Relaxed structures from a DFT study of K in place of Pb at the 180° domain wall on (100) in tetragonal PbTiO3

They can include metastable forms and reference structures, such as a clean host or a free molecule. Learned potentials proposed many of the starting structures, and made any amorphous part.

The defect with the wall at one place (KO108Pb35Ti36, charge -1), relaxed in r2SCAN+rVV10:
180
Lattice="8.2658 0 0 0 7.8106 0 0.0004 0.0001 35.1343" pbc="T T T"
O 2.017 1.868 0.006
O 6.148 1.864 0.004
O 2.017 5.766 0.006
O 6.149 5.771 0.004
O 0.062 1.917 1.928
O 4.196 1.917 1.928
Ti 1.875 2.006 1.944
Ti 6.009 2.006 1.944
O 0.063 5.822 1.929
O 4.196 5.822 1.927
Ti 1.875 5.911 1.945
Ti 6.009 5.911 1.944
O 2.132 3.877 1.975
O 6.264 3.876 1.972
O 2.132 7.782 1.97
O 6.264 7.781 1.973
Pb 3.755 0.031 3.902
Pb 7.887 0.031 3.902
O 2.177 1.921 3.909
O 6.31 1.922 3.909
Pb 3.755 3.936 3.902
Pb 7.887 3.936 3.902
O 2.177 5.828 3.909
O 6.309 5.826 3.909
O 0.083 1.931 5.857
O 4.216 1.93 5.857
Ti 1.854 1.955 5.859
Ti 5.988 1.955 5.859
O 2.178 3.887 5.856
O 6.311 3.888 5.857
O 0.083 5.836 5.857
O 4.216 5.836 5.857
Ti 1.855 5.861 5.859
Ti 5.987 5.861 5.859
O 2.178 7.793 5.857
O 6.311 7.793 5.856
Pb 3.753 0.031 7.818
Pb 7.886 0.031 7.818
O 2.176 1.921 7.806
O 6.307 1.921 7.806
Pb 3.753 3.936 7.817
Pb 7.886 3.937 7.818
O 2.175 5.827 7.806
O 6.308 5.827 7.806
O 2.127 3.877 9.739
O 6.261 3.876 9.742
O 2.129 7.782 9.743
O 6.259 7.781 9.741
O 0.059 1.916 9.785
O 4.193 1.917 9.787
Ti 1.872 2.005 9.773
Ti 6.006 2.006 9.773
O 0.059 5.822 9.786
O 4.193 5.82 9.786
Ti 1.871 5.91 9.772
Ti 6.006 5.911 9.774
Pb 4.109 0.199 11.732
Pb 8.249 0.198 11.737
O 2.011 1.868 11.708
O 6.143 1.865 11.711
Pb 4.108 4.104 11.731
Pb 8.249 4.103 11.737
O 2.012 5.767 11.709
O 6.143 5.771 11.711
O 3.985 1.922 13.623
O 8.116 1.924 13.622
O 3.985 5.829 13.623
O 8.116 5.827 13.622
Ti 2.175 2.009 13.668
Ti 6.305 2.01 13.663
O 1.911 3.881 13.665
O 6.042 3.881 13.667
Ti 2.175 5.915 13.667
Ti 6.305 5.915 13.663
O 1.909 7.787 13.657
O 6.044 7.786 13.668
Pb 0.302 0.029 15.646
Pb 4.434 0.03 15.644
O 1.881 1.923 15.606
O 6.01 1.929 15.612
Pb 0.304 3.935 15.643
Pb 4.434 3.935 15.645
O 1.88 5.838 15.606
O 6.011 5.833 15.612
O 8.112 1.934 17.546
O 1.892 3.893 17.538
O 8.111 5.848 17.546
O 3.983 1.938 17.558
Ti 2.21 1.954 17.584
Ti 6.342 1.953 17.578
O 6.017 3.893 17.558
O 3.983 5.843 17.558
Ti 2.211 5.856 17.585
Ti 6.342 5.857 17.578
O 1.888 7.798 17.553
O 6.017 7.798 17.557
O 1.896 1.948 19.502
O 6.029 1.938 19.518
O 1.897 5.836 19.502
O 6.029 5.846 19.518
Pb 0.332 3.902 19.565
Pb 4.434 3.903 19.56
Pb 0.331 7.808 19.557
Pb 4.439 7.809 19.558
O 1.893 3.894 21.438
O 1.962 7.799 21.409
Ti 2.217 1.917 21.512
O 3.998 1.946 21.467
Ti 6.371 1.948 21.477
O 8.135 1.946 21.456
O 6.039 3.894 21.469
O 3.998 5.839 21.468
Ti 6.37 5.848 21.477
O 8.135 5.841 21.457
Ti 2.217 5.876 21.511
O 6.045 7.799 21.473
O 6.053 1.931 23.424
O 1.968 2 23.425
Pb 0.35 3.898 23.428
Pb 4.44 3.902 23.428
O 1.967 5.786 23.425
O 6.053 5.855 23.425
K 0.074 7.801 23.427
Pb 4.452 7.807 23.428
Ti 2.218 1.917 25.341
Ti 2.218 5.877 25.341
O 3.998 1.946 25.381
Ti 6.372 1.947 25.376
O 8.136 1.947 25.393
O 1.893 3.893 25.411
O 6.04 3.894 25.379
O 3.999 5.839 25.381
Ti 6.372 5.848 25.376
O 8.136 5.84 25.392
O 1.963 7.799 25.44
O 6.045 7.799 25.375
O 1.898 1.948 27.348
O 6.031 1.938 27.331
Pb 0.335 3.902 27.29
Pb 4.436 3.904 27.296
O 1.898 5.835 27.347
O 6.031 5.846 27.331
Pb 0.334 7.808 27.297
Pb 4.441 7.809 27.298
O 3.985 1.937 29.29
O 8.114 1.933 29.302
Ti 2.213 1.953 29.268
Ti 6.345 1.953 29.275
O 1.894 3.893 29.31
O 6.019 3.893 29.29
O 3.986 5.843 29.291
O 8.114 5.848 29.302
Ti 2.213 5.856 29.267
Ti 6.345 5.857 29.275
O 1.891 7.798 29.294
O 6.02 7.798 29.291
Pb 0.306 0.029 31.209
Pb 4.438 0.03 31.21
O 1.884 1.922 31.243
O 6.014 1.929 31.237
Pb 0.308 3.935 31.212
Pb 4.437 3.935 31.21
O 1.883 5.838 31.243
O 6.014 5.832 31.237
O 3.99 1.922 33.225
O 8.12 1.922 33.226
Ti 2.179 2.008 33.184
Ti 6.31 2.009 33.189
O 1.915 3.881 33.182
O 6.048 3.881 33.181
O 3.99 5.828 33.225
O 8.121 5.828 33.227
Ti 2.179 5.915 33.185
Ti 6.31 5.915 33.189
O 1.915 7.786 33.191
O 6.047 7.786 33.179
Pb 4.112 0.2 35.122
Pb 8.251 0.198 35.118
Pb 4.109 4.104 35.123
Pb 8.25 4.104 35.118

The defect with the wall at one place (KO108Pb35Ti36, charge -1), relaxed in r2SCAN+rVV10:
180
Lattice="8.2658 0 0 0 7.8106 0 0.0004 0.0001 35.1343" pbc="T T T"
Pb 4.101 0.199 0.02
Pb 8.228 0.198 0.025
O 2.062 1.864 0.001
O 6.195 1.867 -0.001
Pb 4.102 4.104 0.02
Pb 8.227 4.103 0.026
O 2.063 5.77 0.001
O 6.195 5.767 -0.001
O 0.091 1.922 1.913
O 4.221 1.922 1.914
O 0.091 5.827 1.912
O 4.222 5.827 1.914
O 6.296 7.786 1.948
Ti 1.902 2.01 1.953
Ti 6.033 2.008 1.957
O 2.164 3.88 1.958
O 6.297 3.881 1.955
Ti 1.902 5.915 1.953
Ti 6.033 5.915 1.957
O 2.164 7.785 1.959
Pb 3.773 0.029 3.934
Pb 7.905 0.029 3.934
O 2.196 1.928 3.902
O 6.327 1.923 3.896
Pb 3.774 3.934 3.934
Pb 7.903 3.934 3.932
O 2.196 5.833 3.902
O 6.327 5.837 3.896
O 0.096 1.933 5.837
O 4.224 1.937 5.848
O 2.191 3.893 5.848
O 6.315 3.893 5.829
O 0.096 5.848 5.837
O 4.224 5.843 5.848
O 2.19 7.798 5.848
O 6.319 7.798 5.843
Ti 1.865 1.952 5.868
Ti 5.997 1.952 5.874
Ti 1.865 5.856 5.868
Ti 5.997 5.855 5.875
O 2.178 1.938 7.808
O 6.311 1.947 7.792
Pb 3.773 3.901 7.848
O 2.178 5.846 7.809
O 6.311 5.836 7.792
Pb 3.768 7.807 7.846
Pb 7.876 7.806 7.846
Pb 7.875 3.899 7.853
O 0.073 1.947 9.746
O 6.315 3.893 9.728
O 0.072 5.841 9.747
O 6.245 7.799 9.699
Ti 1.837 1.946 9.766
O 4.21 1.946 9.758
Ti 5.99 1.918 9.801
O 2.168 3.894 9.76
Ti 1.837 5.847 9.766
O 4.21 5.84 9.758
Ti 5.99 5.877 9.8
O 2.163 7.799 9.764
O 2.155 1.931 11.715
O 6.24 2 11.715
Pb 3.768 3.9 11.716
Pb 7.857 3.897 11.716
O 6.241 5.785 11.715
O 2.154 5.855 11.715
Pb 3.756 7.804 11.716
K 8.134 7.801 11.716
Ti 5.99 1.917 13.631
Ti 5.99 5.877 13.631
O 0.072 1.947 13.684
Ti 1.836 1.947 13.665
O 4.209 1.946 13.672
O 2.168 3.894 13.669
O 6.315 3.893 13.701
O 0.072 5.84 13.683
Ti 1.836 5.848 13.665
O 4.209 5.839 13.671
O 2.163 7.799 13.666
O 6.245 7.799 13.73
O 2.178 1.938 15.621
O 6.311 1.947 15.638
Pb 3.773 3.903 15.584
Pb 7.874 3.901 15.579
O 2.178 5.845 15.621
O 6.31 5.835 15.637
Pb 3.768 7.808 15.587
Pb 7.875 7.808 15.587
O 0.095 1.933 17.593
O 4.223 1.937 17.581
Ti 1.864 1.952 17.564
Ti 5.996 1.953 17.558
O 2.19 3.892 17.581
O 6.314 3.892 17.601
O 0.095 5.847 17.593
O 4.224 5.843 17.581
Ti 1.864 5.856 17.564
Ti 5.996 5.855 17.557
O 2.189 7.798 17.581
O 6.318 7.797 17.585
Pb 3.772 0.029 19.499
Pb 7.904 0.029 19.499
O 2.195 1.927 19.527
O 6.325 1.922 19.534
Pb 3.772 3.935 19.499
Pb 7.902 3.935 19.501
O 2.195 5.832 19.527
O 6.326 5.836 19.534
O 0.089 1.922 21.517
O 4.22 1.921 21.515
Ti 1.901 2.009 21.478
Ti 6.031 2.008 21.474
O 2.161 3.88 21.471
O 6.294 3.88 21.473
O 0.089 5.827 21.517
O 4.22 5.827 21.516
Ti 1.901 5.914 21.479
Ti 6.031 5.915 21.474
O 2.162 7.785 21.471
O 6.295 7.785 21.481
Pb 4.102 0.199 23.412
Pb 8.228 0.199 23.407
O 2.059 1.864 23.429
O 6.192 1.866 23.431
Pb 4.106 4.105 23.415
Pb 8.23 4.104 23.408
O 2.059 5.77 23.429
O 6.191 5.766 23.431
O 4.013 1.917 25.352
O 8.147 1.916 25.353
Ti 2.201 2.006 25.368
Ti 6.335 2.005 25.369
O 1.944 3.876 25.397
O 6.077 3.876 25.399
O 4.013 5.82 25.352
O 8.147 5.821 25.353
Ti 2.2 5.911 25.368
Ti 6.335 5.91 25.369
O 1.946 7.781 25.398
O 6.077 7.781 25.396
Pb 0.322 0.032 27.326
Pb 4.454 0.032 27.326
O 1.899 1.921 27.334
O 6.032 1.92 27.334
Pb 0.322 3.937 27.326
Pb 4.454 3.937 27.326
O 1.899 5.826 27.334
O 6.032 5.826 27.334
O 3.993 1.929 29.282
O 8.126 1.929 29.282
Ti 2.221 1.956 29.283
Ti 6.354 1.956 29.283
O 1.898 3.886 29.282
O 6.031 3.887 29.282
O 3.993 5.835 29.282
O 8.126 5.835 29.282
Ti 2.221 5.861 29.283
Ti 6.354 5.861 29.283
O 1.898 7.792 29.282
O 6.031 7.792 29.282
Pb 0.323 0.032 31.241
Pb 4.455 0.032 31.241
O 1.901 1.921 31.23
O 6.033 1.92 31.23
Pb 0.323 3.937 31.241
Pb 4.455 3.937 31.241
O 1.901 5.826 31.23
O 6.033 5.827 31.23
O 4.015 1.916 33.212
O 8.149 1.916 33.21
Ti 2.202 2.005 33.198
Ti 6.337 2.005 33.197
O 1.947 3.876 33.166
O 6.079 3.876 33.164
O 4.015 5.821 33.212
O 8.149 5.822 33.211
Ti 2.202 5.91 33.197
Ti 6.337 5.91 33.197
O 1.947 7.781 33.166
O 6.079 7.782 33.168

The defect with the wall at one place (KO108Pb35Ti36, charge -1), relaxed in r2SCAN+rVV10:
180
Lattice="8.2658 0 0 0 7.8106 0 0.0004 0.0001 35.1343" pbc="T T T"
Pb 4.091 0.198 0.027
Pb 8.224 0.197 0.027
O 2.063 1.865 -0.003
O 6.196 1.865 -0.003
Pb 4.09 4.103 0.029
Pb 8.223 4.103 0.028
O 2.064 5.773 -0.003
O 6.196 5.772 -0.003
O 0.09 1.923 1.909
O 4.223 1.923 1.909
O 2.165 3.881 1.947
O 6.298 3.881 1.948
O 0.09 5.828 1.909
O 4.223 5.828 1.91
Ti 1.901 2.01 1.956
Ti 6.034 2.01 1.956
Ti 1.901 5.915 1.955
Ti 6.034 5.916 1.957
O 2.164 7.786 1.951
O 6.298 7.786 1.95
Pb 3.773 0.034 3.936
Pb 7.905 0.033 3.936
O 2.196 1.928 3.895
O 6.329 1.927 3.895
Pb 3.773 3.937 3.936
Pb 7.906 3.938 3.937
O 2.195 5.829 3.895
O 6.329 5.83 3.895
O 0.092 1.935 5.842
O 4.227 1.934 5.841
O 2.188 3.891 5.839
O 6.321 3.89 5.837
O 0.093 5.838 5.842
O 4.226 5.838 5.841
O 2.189 7.795 5.831
O 6.319 7.795 5.835
Ti 1.864 1.957 5.873
Ti 5.999 1.957 5.873
Ti 1.865 5.863 5.87
Ti 5.999 5.862 5.874
Pb 3.763 0.028 7.847
O 2.18 1.919 7.791
O 6.305 1.925 7.796
Pb 3.76 3.936 7.849
O 2.18 5.837 7.793
O 6.307 5.83 7.794
Pb 7.885 0.026 7.856
Pb 7.887 3.934 7.857
O 2.117 3.881 9.714
O 6.252 3.879 9.72
O 2.135 7.786 9.735
O 6.259 7.783 9.723
O 0.055 1.908 9.769
O 4.188 1.919 9.774
Ti 1.868 1.995 9.785
Ti 5.998 2.004 9.791
O 0.057 5.84 9.764
O 4.191 5.821 9.773
Ti 1.863 5.903 9.782
Ti 6.001 5.898 9.797
O 2.005 1.892 11.691
O 6.138 1.862 11.709
O 2.01 5.764 11.697
O 6.128 5.801 11.713
Pb 4.072 0.187 11.761
Pb 8.242 0.186 11.752
Pb 0.074 4.061 11.809
Pb 4.064 4.099 11.783
O 3.983 1.936 13.622
O 8.121 1.94 13.6
O 1.886 3.878 13.616
O 3.98 5.821 13.627
O 8.129 5.837 13.612
O 1.969 7.797 13.604
Ti 2.162 1.986 13.713
Ti 6.313 2.014 13.66
O 6.049 3.889 13.666
Ti 2.155 5.95 13.706
Ti 6.316 5.91 13.652
O 6.056 7.791 13.682
K 0.04 0.012 15.613
Pb 4.435 0.034 15.628
O 6.027 1.931 15.613
O 1.943 1.996 15.611
Pb 4.42 3.947 15.636
O 1.936 5.785 15.608
O 6.028 5.845 15.614
Pb 0.318 3.93 15.657
Ti 2.198 1.923 17.538
Ti 2.198 5.89 17.542
O 3.977 1.949 17.563
Ti 6.35 1.957 17.567
O 8.114 1.96 17.577
O 1.87 3.898 17.59
O 6.017 3.899 17.564
O 3.978 5.842 17.559
O 8.117 5.84 17.567
Ti 6.35 5.859 17.567
O 1.942 7.803 17.622
O 6.026 7.804 17.559
Pb 0.318 -0.001 19.502
Pb 4.429 -0.001 19.506
O 6.015 1.942 19.517
O 1.883 1.953 19.53
Pb 0.32 3.9 19.495
Pb 4.425 3.902 19.503
O 1.884 5.84 19.528
O 6.017 5.852 19.516
Ti 2.206 1.947 21.462
O 3.977 1.943 21.47
Ti 6.338 1.946 21.467
O 8.106 1.939 21.48
O 1.887 3.897 21.49
O 6.012 3.897 21.472
Ti 2.206 5.849 21.461
O 3.976 5.85 21.47
Ti 6.339 5.851 21.466
O 8.107 5.855 21.48
O 1.883 7.802 21.474
O 6.013 7.802 21.474
O 1.881 1.939 23.428
O 6.012 1.944 23.423
Pb 0.306 3.897 23.417
Pb 4.435 3.898 23.416
O 6.012 5.848 23.423
O 1.881 5.853 23.427
Pb 0.304 7.802 23.415
Pb 4.435 7.802 23.416
Ti 2.206 1.943 25.373
O 3.976 1.942 25.376
Ti 6.338 1.944 25.375
O 8.107 1.942 25.377
O 1.882 3.895 25.376
O 6.014 3.895 25.375
Ti 2.206 5.849 25.373
O 3.976 5.847 25.376
Ti 6.338 5.849 25.375
O 8.107 5.847 25.377
O 1.883 7.8 25.382
O 6.014 7.8 25.374
O 1.882 1.941 27.328
O 6.016 1.939 27.326
Pb 0.308 3.899 27.33
Pb 4.439 3.899 27.33
O 1.882 5.843 27.328
O 6.016 5.845 27.326
Pb 0.308 7.805 27.33
Pb 4.44 7.804 27.33
Ti 2.211 1.95 29.285
O 3.982 1.937 29.281
Ti 6.344 1.949 29.285
O 8.114 1.937 29.283
O 1.888 3.892 29.276
O 6.02 3.892 29.274
O 3.981 5.842 29.282
O 8.114 5.842 29.283
Ti 2.211 5.854 29.284
Ti 6.344 5.855 29.285
O 1.888 7.797 29.274
O 6.02 7.797 29.274
Pb 0.315 0.028 31.245
Pb 4.447 0.028 31.245
O 1.893 1.925 31.227
O 6.026 1.925 31.227
Pb 0.315 3.933 31.245
Pb 4.447 3.933 31.245
O 1.893 5.83 31.227
O 6.026 5.83 31.226
O 4.012 1.918 33.206
O 8.145 1.918 33.206
Ti 2.2 2.005 33.198
Ti 6.332 2.005 33.198
O 1.944 3.878 33.162
O 6.077 3.878 33.161
O 4.012 5.823 33.206
O 8.145 5.824 33.206
Ti 2.2 5.91 33.198
Ti 6.332 5.91 33.199
O 1.944 7.783 33.161
O 6.077 7.783 33.16

The defect with the wall at one place (KO108Pb35Ti36, charge -1), relaxed in r2SCAN+rVV10:
180
Lattice="8.2658 0 0 0 7.8106 0 0.0004 0.0001 35.1343" pbc="T T T"
Pb 4.096 0.204 0.012
Pb 8.228 0.204 0.012
O 2.047 1.868 0
O 6.18 1.866 0
Pb 4.095 4.109 0.011
Pb 8.229 4.109 0.011
O 2.047 5.772 0
O 6.18 5.774 0
O 0.084 1.924 1.916
O 4.217 1.924 1.916
O 0.084 5.83 1.916
O 4.217 5.829 1.916
Ti 1.896 2.011 1.951
Ti 6.028 2.011 1.951
O 2.157 3.883 1.959
O 6.29 3.883 1.957
Ti 1.895 5.917 1.951
Ti 6.028 5.916 1.951
O 2.158 7.788 1.958
O 6.29 7.788 1.96
Pb 3.775 0.033 3.922
Pb 7.908 0.033 3.921
O 2.198 1.929 3.9
O 6.331 1.931 3.9
Pb 3.775 3.938 3.922
Pb 7.908 3.937 3.921
O 2.198 5.834 3.9
O 6.33 5.832 3.9
O 0.104 1.94 5.843
O 4.237 1.939 5.843
O 2.198 3.894 5.845
O 6.331 3.894 5.848
O 0.104 5.844 5.843
O 4.237 5.844 5.844
O 2.198 7.799 5.846
O 6.331 7.799 5.842
Ti 1.875 1.954 5.866
Ti 6.007 1.953 5.866
Ti 1.875 5.859 5.866
Ti 6.007 5.86 5.865
Pb 3.773 0.001 7.835
Pb 7.906 0 7.837
O 2.197 1.94 7.8
O 6.33 1.935 7.799
Pb 3.773 3.907 7.837
Pb 7.906 3.908 7.834
O 2.196 5.844 7.801
O 6.33 5.848 7.8
O 2.192 3.894 9.746
O 6.322 3.895 9.736
O 4.23 5.846 9.748
O 2.191 7.799 9.743
O 6.328 7.798 9.747
O 0.098 1.937 9.752
O 4.231 1.938 9.754
Ti 1.869 1.95 9.778
Ti 6.002 1.953 9.778
O 0.101 5.848 9.755
Ti 1.871 5.858 9.78
Ti 5.999 5.854 9.778
Pb 7.893 0.023 11.745
O 2.186 1.929 11.702
O 6.323 1.934 11.696
O 2.188 5.84 11.705
O 6.314 5.836 11.703
Pb 3.771 0.034 11.755
Pb 3.762 3.914 11.759
Pb 7.905 3.924 11.751
O 2.158 3.886 13.634
O 6.272 3.885 13.635
O 2.148 7.793 13.641
O 6.256 7.789 13.626
O 4.223 1.917 13.666
O 0.064 1.976 13.658
Ti 1.851 1.978 13.697
Ti 6.036 1.989 13.699
O 0.075 5.807 13.671
O 4.208 5.833 13.698
Ti 1.876 5.898 13.684
Ti 6.018 5.909 13.689
K 8.233 0.024 15.617
Pb 4.105 0.188 15.621
O 2.082 1.928 15.609
O 6.111 1.928 15.624
Pb 4.11 4.047 15.622
Pb 8.247 4.048 15.624
O 2.024 5.772 15.617
O 6.17 5.773 15.616
Ti 2.164 1.987 17.536
Ti 6.348 1.979 17.539
O 3.992 5.832 17.534
Ti 2.182 5.91 17.547
O 3.976 1.921 17.562
O 8.133 1.978 17.572
O 1.921 3.886 17.594
O 6.038 3.887 17.596
O 8.124 5.807 17.559
Ti 6.324 5.897 17.551
O 1.945 7.79 17.605
O 6.049 7.794 17.589
Pb 0.31 0.022 19.496
Pb 4.433 0.033 19.485
O 1.878 1.935 19.535
O 6.013 1.931 19.53
Pb 0.298 3.923 19.489
Pb 4.439 3.915 19.48
O 1.886 5.836 19.529
O 6.013 5.84 19.527
O 3.972 1.938 21.477
O 8.105 1.937 21.478
Ti 2.201 1.952 21.457
Ti 6.334 1.951 21.457
O 1.882 3.895 21.494
O 6.011 3.894 21.484
O 3.973 5.847 21.483
O 8.102 5.849 21.476
Ti 2.204 5.854 21.458
Ti 6.332 5.857 21.456
O 1.875 7.799 21.483
O 6.012 7.8 21.487
O 1.874 1.937 23.432
O 6.008 1.94 23.431
Pb 0.298 3.903 23.406
Pb 4.431 3.902 23.402
O 1.874 5.848 23.431
O 6.008 5.845 23.431
Pb 0.297 7.807 23.404
Pb 4.431 7.807 23.403
Ti 2.199 1.946 25.368
O 3.968 1.941 25.384
Ti 6.331 1.946 25.368
O 8.101 1.942 25.383
O 1.875 3.894 25.383
O 6.008 3.894 25.386
O 3.968 5.846 25.383
O 8.101 5.846 25.383
Ti 2.199 5.852 25.369
Ti 6.331 5.851 25.368
O 1.876 7.799 25.388
O 6.008 7.8 25.386
O 1.874 1.94 27.333
O 6.007 1.939 27.333
Pb 0.299 3.903 27.318
Pb 4.431 3.903 27.318
O 1.875 5.843 27.333
O 6.007 5.845 27.333
Pb 0.299 7.808 27.318
Pb 4.432 7.809 27.318
O 3.972 1.938 29.289
O 8.105 1.938 29.289
Ti 2.201 1.952 29.28
Ti 6.334 1.952 29.28
O 1.878 3.893 29.284
O 6.011 3.893 29.284
O 3.972 5.843 29.289
O 8.104 5.844 29.289
Ti 2.201 5.857 29.28
Ti 6.334 5.858 29.28
O 1.878 7.798 29.283
O 6.011 7.798 29.284
Pb 0.304 0.031 31.232
Pb 4.437 0.032 31.232
O 1.882 1.927 31.232
O 6.015 1.928 31.232
Pb 0.304 3.937 31.232
Pb 4.437 3.937 31.232
O 1.882 5.833 31.232
O 6.015 5.832 31.232
O 4 1.921 33.213
O 8.133 1.923 33.214
Ti 2.187 2.01 33.193
Ti 6.32 2.011 33.193
O 1.931 3.881 33.169
O 6.062 3.881 33.17
O 4 5.828 33.214
O 8.133 5.826 33.214
Ti 2.187 5.916 33.193
Ti 6.32 5.916 33.193
O 1.929 7.786 33.17
O 6.064 7.786 33.169

The defect with the wall at one place (KO108Pb35Ti36, charge -1), relaxed in r2SCAN+rVV10:
180
Lattice="8.2658 0 0 0 7.8106 0 0.0004 0.0001 35.1343" pbc="T T T"
Pb 4.107 0.201 0
Pb 8.238 0.201 0.001
O 2.036 1.865 0.003
O 6.168 1.864 0.003
Pb 4.105 4.107 0.001
Pb 8.238 4.106 0.002
O 2.036 5.769 0.003
O 6.168 5.771 0.003
O 0.078 1.921 1.921
O 4.21 1.921 1.922
Ti 1.89 2.009 1.948
Ti 6.022 2.009 1.948
O 0.078 5.826 1.921
O 4.21 5.826 1.922
Ti 1.89 5.914 1.948
Ti 6.022 5.914 1.949
O 2.149 3.88 1.966
O 6.282 3.88 1.963
O 2.149 7.785 1.966
O 6.281 7.785 1.966
Pb 3.77 0.03 3.913
Pb 7.902 0.03 3.913
O 2.192 1.926 3.905
O 6.326 1.929 3.904
Pb 3.77 3.935 3.913
Pb 7.902 3.935 3.914
O 2.192 5.832 3.905
O 6.325 5.83 3.904
O 0.1 1.938 5.848
O 4.232 1.938 5.848
O 0.1 5.843 5.848
O 4.232 5.843 5.848
O 6.325 7.798 5.847
Ti 1.87 1.952 5.861
Ti 6.002 1.951 5.863
O 2.194 3.893 5.853
O 6.326 3.893 5.853
Ti 1.87 5.857 5.862
Ti 6.002 5.857 5.863
O 2.194 7.798 5.854
O 2.195 1.94 7.806
O 6.325 1.936 7.802
Pb 3.77 3.902 7.828
Pb 7.9 3.902 7.826
O 2.195 5.845 7.806
O 6.325 5.85 7.802
Pb 3.77 7.807 7.827
Pb 7.902 7.807 7.829
O 0.098 1.937 9.749
O 6.317 3.895 9.737
O 0.098 5.853 9.749
Ti 1.867 1.946 9.771
O 4.227 1.941 9.759
Ti 5.998 1.946 9.776
O 2.192 3.895 9.755
O 4.228 5.848 9.759
Ti 5.999 5.849 9.776
Ti 1.866 5.851 9.773
O 2.192 7.8 9.753
O 6.321 7.8 9.753
O 2.187 1.939 11.713
O 6.32 1.951 11.699
Pb 3.779 3.901 11.743
Pb 7.884 3.898 11.747
O 2.186 5.849 11.714
O 6.319 5.838 11.701
Pb 3.775 7.809 11.74
Pb 7.885 7.808 11.74
O 6.331 3.896 13.639
O 6.259 7.801 13.607
O 4.223 1.946 13.665
Ti 6.003 1.921 13.701
O 0.087 1.956 13.654
Ti 1.851 1.955 13.672
O 2.182 3.897 13.663
O 0.084 5.84 13.664
O 4.223 5.839 13.669
Ti 1.851 5.857 13.672
Ti 6.003 5.885 13.697
O 2.175 7.801 13.669
Pb 3.764 0.031 15.618
K 8.16 0.009 15.624
O 2.173 1.928 15.617
O 6.257 1.993 15.62
Pb 3.779 3.945 15.612
Pb 7.882 3.927 15.589
O 2.172 5.842 15.616
O 6.263 5.781 15.623
Ti 6.037 1.983 17.526
Ti 6.044 5.949 17.531
O 2.14 7.788 17.545
O 0.077 1.939 17.632
O 4.215 1.933 17.606
Ti 1.885 2.01 17.579
O 2.148 3.886 17.561
O 6.312 3.875 17.613
O 0.069 5.83 17.618
O 4.218 5.816 17.602
Ti 1.883 5.907 17.586
O 6.225 7.794 17.624
Pb 8.134 4.062 19.431
Pb 4.146 0.188 19.49
Pb 8.241 0.185 19.499
O 2.056 1.858 19.523
O 6.186 1.889 19.54
Pb 4.148 4.099 19.462
O 2.064 5.797 19.518
O 6.184 5.76 19.534
Ti 2.203 2.003 21.447
Ti 2.2 5.896 21.439
O 4.013 1.918 21.454
O 8.145 1.906 21.457
Ti 6.333 1.994 21.451
O 1.948 3.877 21.508
O 6.082 3.88 21.514
O 4.009 5.82 21.453
O 8.142 5.838 21.463
Ti 6.338 5.901 21.455
O 1.938 7.781 21.504
O 6.063 7.784 21.492
Pb 0.321 0.019 23.389
Pb 4.443 0.022 23.399
O 1.899 1.923 23.433
O 6.025 1.918 23.438
Pb 0.319 3.928 23.387
Pb 4.446 3.929 23.396
O 1.897 5.829 23.435
O 6.024 5.836 23.437
Ti 2.211 1.947 25.362
O 3.981 1.934 25.384
Ti 6.346 1.947 25.363
O 8.116 1.935 25.384
O 1.889 3.888 25.391
O 6.021 3.889 25.389
O 3.982 5.838 25.383
O 8.116 5.838 25.383
Ti 2.211 5.852 25.361
Ti 6.345 5.853 25.365
O 1.89 7.794 25.393
O 6.02 7.794 25.397
O 1.883 1.935 27.337
O 6.016 1.936 27.337
Pb 0.308 3.901 27.308
Pb 4.441 3.901 27.31
O 1.883 5.838 27.337
O 6.017 5.838 27.337
Pb 0.309 7.807 27.309
Pb 4.441 7.807 27.31
Ti 2.206 1.949 29.276
O 3.976 1.935 29.293
Ti 6.339 1.949 29.276
O 8.11 1.935 29.293
O 1.882 3.89 29.291
O 6.015 3.89 29.291
O 3.976 5.84 29.293
O 8.109 5.84 29.294
Ti 2.206 5.854 29.275
Ti 6.339 5.854 29.276
O 1.882 7.795 29.289
O 6.015 7.795 29.289
Pb 0.305 0.028 31.223
Pb 4.438 0.028 31.223
O 1.883 1.924 31.237
O 6.016 1.924 31.236
Pb 0.305 3.934 31.223
Pb 4.438 3.934 31.223
O 1.883 5.83 31.237
O 6.016 5.83 31.236
O 3.996 1.92 33.219
O 8.129 1.92 33.22
Ti 2.184 2.008 33.19
Ti 6.317 2.008 33.19
O 1.925 3.879 33.176
O 6.058 3.879 33.176
O 3.996 5.825 33.219
O 8.129 5.825 33.22
Ti 2.184 5.913 33.19
Ti 6.317 5.913 33.191
O 1.925 7.784 33.177
O 6.057 7.784 33.176
